Relaxed structures: I4/m Nb5Se4(100) on Im-3m Cs(110)

3 cells of Nb5Se4(100) on 4 of Cs(110), with [01-1] along [1-1-1]; the film is strained by +3.3% and +1.6% in the plane and −2.5% along its normal. The learned potential PET-MAD placed the film on the substrate, for up to three pairs of terminations. DFT then relaxed up to 6 Å on each side of the interface, with the rest of the substrate held and the rest of the film rigid, and the same atoms of each slab alone.

The interface (12 Cs, 45 Nb and 36 Se atoms), relaxed in r2SCAN+rVV10:
93
Lattice="10.6704 0 0 -3.5568 10.0602 0 0 0 40.32" pbc="T T F"
Cs -1.777 5.029 6.817
Cs 3.558 5.029 6.817
Cs -3.555 10.059 6.817
Cs 1.78 10.059 6.817
Cs 1.778 2.515 11.166
Cs 7.114 2.515 11.166
Cs 0 7.545 11.166
Cs 5.335 7.545 11.166
Cs -2.842 9.369 15.284
Cs 4.518 4.421 15.555
Cs -0.839 5.001 15.594
Cs 2.45 9.519 15.689
Se 7.724 3.146 17.53
Se 6.789 6.569 17.509
Se 5.421 9.896 17.62
Nb 6.891 1.011 18.943
Nb 5.728 4.375 18.918
Nb 4.59 7.598 18.892
Nb 9.247 1.847 19.434
Nb 8.097 5.167 19.437
Nb 6.932 8.482 19.431
Se 4.668 2.102 20.018
Se 3.486 5.413 20.031
Se 2.345 8.762 19.962
Nb 7.154 2.982 20.845
Nb 5.989 6.299 20.848
Nb 4.817 9.636 20.802
Se 0.308 0.53 21.107
Se -0.883 3.885 21.147
Se -2.055 7.227 21.148
Nb 5.987 0.633 21.947
Nb 4.784 4.009 21.994
Nb 3.612 7.341 21.971
Nb 9.023 1.708 22.568
Nb 7.836 5.076 22.593
Nb 6.656 8.441 22.573
Se 2.421 3.148 22.793
Se 1.241 6.506 22.785
Se 0.065 9.86 22.781
Se 6.657 2.763 23.532
Se 5.472 6.134 23.546
Se 4.284 9.48 23.509
Nb 1.254 0.843 23.63
Nb 0.068 4.205 23.638
Nb -1.112 7.561 23.64
Nb 4.273 1.92 24.315
Nb 3.088 5.274 24.315
Nb 1.902 8.627 24.315
Se 9.915 2.033 24.976
Se 8.729 5.387 24.976
Se 7.543 8.74 24.976
Nb 1.861 2.954 25.544
Nb 0.675 6.308 25.544
Nb -0.51 9.661 25.544
Se 5.664 0.518 26.109
Se 4.478 3.871 26.109
Se 3.292 7.225 26.109
Nb 0.636 0.634 26.773
Nb -0.549 3.987 26.773
Nb -1.735 7.341 26.773
Nb 3.638 1.691 27.454
Se 7.709 3.133 27.523
Nb 2.452 5.045 27.454
Se 6.524 6.487 27.523
Nb 1.267 8.398 27.454
Se 5.338 9.84 27.523
Se 1.33 2.765 28.29
Se 0.144 6.118 28.29
Se -1.042 9.472 28.29
Nb 6.56 0.839 28.479
Nb 5.374 4.193 28.479
Nb 4.189 7.546 28.479
Nb 9.61 1.918 29.051
Nb 8.424 5.271 29.051
Nb 7.239 8.624 29.051
Se 4.646 2.047 29.934
Se 3.461 5.4 29.934
Se 2.275 8.754 29.934
Nb 7.22 2.96 30.203
Nb 6.034 6.313 30.203
Nb 4.848 9.667 30.203
Se 0.182 0.469 30.974
Se -1.004 3.822 30.974
Se -2.189 7.176 30.974
Nb 6.286 0.736 31.682
Nb 5.101 4.09 31.682
Nb 3.915 7.443 31.682
Nb 8.634 1.571 32.16
Nb 7.448 4.924 32.16
Nb 6.262 8.277 32.16
Se 6.581 2.726 33.512
Se 5.395 6.079 33.512
Se 4.21 9.433 33.512

The strained slab of I4/m Nb5Se4(100) alone (45 Nb and 36 Se atoms), relaxed in r2SCAN+rVV10:
81
Lattice="10.6704 0 0 -3.5568 10.0602 0 0 0 30.24" pbc="T T F"
Se 7.849 3.159 7.164
Se 6.666 6.513 7.16
Se 5.478 9.864 7.173
Nb 6.987 0.972 8.511
Nb 5.802 4.326 8.505
Nb 4.62 7.667 8.51
Nb 9.302 1.79 8.991
Nb 8.116 5.142 8.986
Nb 6.935 8.488 8.991
Se 4.743 2.062 9.658
Se 3.557 5.411 9.661
Se 2.376 8.767 9.66
Nb 4.857 9.643 10.449
Nb 7.224 2.943 10.452
Nb 6.042 6.286 10.455
Se 0.346 0.507 10.732
Se -0.84 3.862 10.734
Se -2.026 7.214 10.737
Nb 6.014 0.631 11.596
Nb 4.832 3.974 11.6
Nb 3.65 7.317 11.599
Nb 9.09 1.711 12.186
Nb 7.907 5.064 12.19
Nb 6.717 8.421 12.188
Se 2.462 3.134 12.403
Se 1.28 6.488 12.401
Se 0.093 9.844 12.402
Se 6.716 2.759 13.147
Se 5.531 6.114 13.149
Se 4.341 9.466 13.141
Nb 1.295 0.834 13.24
Nb 0.109 4.191 13.241
Nb -1.073 7.541 13.242
Nb 4.325 1.908 13.927
Nb 3.14 5.261 13.927
Nb 1.954 8.615 13.927
Se -0.704 2.021 14.589
Se -1.889 5.375 14.589
Se -3.075 8.728 14.589
Nb 1.913 2.942 15.157
Nb 0.727 6.295 15.157
Nb -0.458 9.649 15.157
Se 5.716 0.506 15.722
Se 4.53 3.859 15.722
Se 3.344 7.213 15.722
Nb 0.688 0.622 16.386
Nb -0.497 3.975 16.386
Nb -1.683 7.329 16.386
Nb 3.69 1.679 17.067
Se 7.761 3.121 17.136
Nb 2.504 5.032 17.067
Se 6.575 6.475 17.136
Nb 1.319 8.386 17.067
Se 5.39 9.828 17.136
Se 1.382 2.753 17.903
Se 0.196 6.106 17.903
Se -0.99 9.46 17.903
Nb 6.612 0.827 18.092
Nb 5.427 4.181 18.092
Nb 4.241 7.534 18.092
Nb 9.662 1.906 18.664
Nb 8.476 5.259 18.664
Nb 7.291 8.613 18.664
Se 4.698 2.035 19.547
Se 3.512 5.388 19.547
Se 2.327 8.742 19.547
Nb 7.272 2.948 19.816
Nb 6.086 6.301 19.816
Nb 4.901 9.655 19.816
Se 0.234 0.457 20.586
Se -0.952 3.81 20.586
Se -2.137 7.164 20.586
Nb 6.338 0.724 21.295
Nb 5.153 4.077 21.295
Nb 3.967 7.431 21.295
Nb 8.686 1.559 21.773
Nb 7.5 4.912 21.773
Nb 6.314 8.265 21.773
Se 6.633 2.714 23.125
Se 5.447 6.067 23.125
Se 4.262 9.421 23.125
